Relaxed crystal structures

Pb2ZnWO6 (Fm-3m), relaxed in r2SCAN:
{"group": "Fm-3m", "cell": {"a": 7.995}, "sites": [["Pb", "8c", 0.25, 0.25, 0.25], ["Zn", "4a", 0, 0, 0], ["W", "4b", 0.5, 0.5, 0.5], ["O", "24e", 0.2601, 0, 0]]}

Ra2ZnMoO6 (Fm-3m), relaxed in r2SCAN:
{"group": "Fm-3m", "cell": {"a": 8.231}, "sites": [["Ra", "8c", 0.25, 0.25, 0.25], ["Zn", "4a", 0, 0, 0], ["Mo", "4b", 0.5, 0.5, 0.5], ["O", "24e", 0.2648, 0, 0]]}

Na2RuZnH6 (Fm-3m), relaxed in r2SCAN:
{"group": "Fm-3m", "cell": {"a": 7.099}, "sites": [["Na", "8c", 0.25, 0.25, 0.25], ["Zn", "4a", 0, 0, 0], ["Ru", "4b", 0.5, 0.5, 0.5], ["H", "24e", 0.2564, 0, 0]]}

La2ZnTiO6 (Fm-3m), relaxed in r2SCAN:
{"group": "Fm-3m", "cell": {"a": 7.86}, "sites": [["La", "8c", 0.25, 0.25, 0.25], ["Zn", "4a", 0, 0, 0], ["Ti", "4b", 0.5, 0.5, 0.5], ["O", "24e", 0.2557, 0, 0]]}

Ac2ZnGeO6 (Fm-3m), relaxed in r2SCAN:
{"group": "Fm-3m", "cell": {"a": 7.907}, "sites": [["Ac", "8c", 0.25, 0.25, 0.25], ["Zn", "4a", 0, 0, 0], ["Ge", "4b", 0.5, 0.5, 0.5], ["O", "24e", 0.2606, 0, 0]]}

Rb2CaZnH6 (Fm-3m), relaxed in r2SCAN:
{"group": "Fm-3m", "cell": {"a": 8.383}, "sites": [["Rb", "8c", 0.25, 0.25, 0.25], ["Zn", "4a", 0, 0, 0], ["Ca", "4b", 0.5, 0.5, 0.5], ["H", "24e", 0.2262, 0, 0]]}

Ac2ZnTiO6 (Fm-3m), relaxed in r2SCANh:
{"group": "Fm-3m", "cell": {"a": 7.965}, "sites": [["Ac", "8c", 0.25, 0.25, 0.25], ["Zn", "4a", 0, 0, 0], ["Ti", "4b", 0.5, 0.5, 0.5], ["O", "24e", 0.2571, 0, 0]]}
